Relaxed surfaces of Zr2Ta2C3 (C2/m)

Miller indices refer to the conventional cell with roughly a = 11.0 Å, b = 3.3 Å, c = 5.5 Å, beta = 104.3°. A slab's termination, or an adsorbate's site, needn't be the most stable one. Unless it was free, the lattice is the bulk crystal's, which may come from another functional.

A (001) slab (9 C, 6 Ta and 6 Zr atoms), relaxed in r2SCAN:
21
Lattice="3.2566 0 0 1.6283 5.4862 0 0 0 29.4697" pbc="T T F"
Ta 3.257 2.394 7.625
C 1.629 3.703 7.952
Zr 3.257 5.308 8.634
C 3.257 1.378 9.366
Zr 1.629 2.859 10.227
C 3.257 4.491 10.746
Ta 3.257 0.332 11.276
Ta 3.257 3.814 12.847
C 1.628 5.161 13.372
Zr 1.628 1.274 13.972
C 3.257 2.781 14.735
Zr 1.628 4.289 15.498
C 1.628 0.402 16.098
Ta 3.256 1.748 16.623
Ta 3.256 5.231 18.194
C 3.256 1.071 18.724
Zr 1.628 2.703 19.243
C 3.256 4.184 20.104
Zr 3.256 0.254 20.835
C 1.628 1.86 21.518
Ta 3.256 3.168 21.845

A (31-1) slab (15 C, 10 Ta and 10 Zr atoms), relaxed in r2SCAN:
35
Lattice="6.4128 0 0 2.7425 6.3631 0 0 0 24.6717" pbc="T T F"
C 2.761 6.362 7.541
C 2.904 3.175 7.614
C 6.22 3.184 7.597
Zr 4.641 1.533 7.711
Ta 1.296 1.713 7.736
Zr 4.512 4.808 7.734
Ta 7.839 4.67 7.866
Ta 6.13 3.195 9.85
Zr 0.144 0.033 10.022
C 4.747 1.542 9.973
Zr 2.972 3.063 10.04
C 4.553 4.73 9.999
C 7.708 4.733 9.991
Ta 6.152 6.236 10.121
Ta 4.465 4.76 12.162
Zr 4.907 1.57 12.328
C 3.105 3.092 12.336
Zr 7.716 4.615 12.344
C 6.049 6.28 12.309
C 2.904 6.267 12.362
Ta 1.745 1.424 12.509
Zr 3.239 3.121 14.631
Zr 6.066 6.151 14.649
Ta 2.801 6.311 14.551
C 1.658 1.454 14.672
C 4.915 1.452 14.681
C 7.876 4.642 14.699
Ta 6.494 2.989 14.822
Ta 4.784 1.514 16.806
Zr 1.698 1.376 16.938
Ta 4.914 4.471 16.936
Zr 7.982 4.652 16.961
C 3.306 3.009 17.058
C 6.403 3 17.075
C 6.192 6.186 17.13

A (101) slab (15 C, 10 Ta and 10 Zr atoms), relaxed in r2SCAN:
35
Lattice="3.2566 0 0 0 13.4695 0 0 0 23.9143" pbc="T T F"
C 1.628 1.811 7.513
C 1.628 8.364 7.497
Zr 0 10.24 7.591
C 1.628 11.834 7.567
Ta 0 3.128 7.668
Ta 0 7.052 7.711
Zr 0 0.01 7.862
C 0 3.372 9.729
Zr 1.628 5.107 9.721
C 0 6.806 9.728
Ta 1.628 1.897 9.817
C 0 10.219 9.81
Ta 1.628 11.676 9.785
Zr 1.628 8.511 9.953
Zr 0 0.081 11.882
Ta 0 6.615 11.915
C 1.628 11.839 11.945
C 1.628 1.762 11.957
Zr 0 3.442 12.032
C 1.628 5.154 11.969
Ta 0 10.378 12
Zr 1.628 8.482 13.961
Ta 1.628 1.626 14.098
Ta 1.628 5.316 14.13
C 0 6.773 14.104
C 0 0.151 14.185
C 0 10.186 14.186
Zr 1.628 11.886 14.193
Zr 0 3.513 16.052
Ta 0 0.395 16.246
Ta 0 9.941 16.203
C 1.628 5.158 16.347
Zr 0 6.753 16.324
C 1.628 1.713 16.402
C 1.628 8.629 16.418

A (201) slab (12 C, 8 Ta and 8 Zr atoms), relaxed in r2SCAN:
28
Lattice="3.2566 0 0 1.6283 8.7106 0 0 0 27.5768" pbc="T T F"
Ta 3.257 0.251 7.625
C 3.257 7.664 7.84
Zr 1.628 6.058 8.626
C 3.257 4.419 8.73
Zr 1.628 2.831 9.024
C 3.257 1.078 9.51
Ta 3.257 8.398 10.005
Ta 3.257 4.746 10.886
C 1.628 3.351 11.256
Zr 3.257 1.711 11.749
C 1.628 0.059 12.1
Zr 1.628 7.09 12.419
C 3.257 5.453 12.948
Ta 1.628 4.065 13.357
Ta 1.628 0.411 14.22
C 1.628 7.734 14.628
Zr 3.257 6.097 15.158
C 1.628 4.417 15.476
Zr 3.257 2.765 15.827
C 1.628 1.125 16.321
Ta 1.628 8.441 16.69
Ta 1.628 4.788 17.572
C 3.257 3.398 18.066
Zr 1.628 1.645 18.552
C 3.257 0.057 18.847
Zr 3.257 7.129 18.95
C 1.628 5.522 19.736
Ta 3.257 4.225 19.951
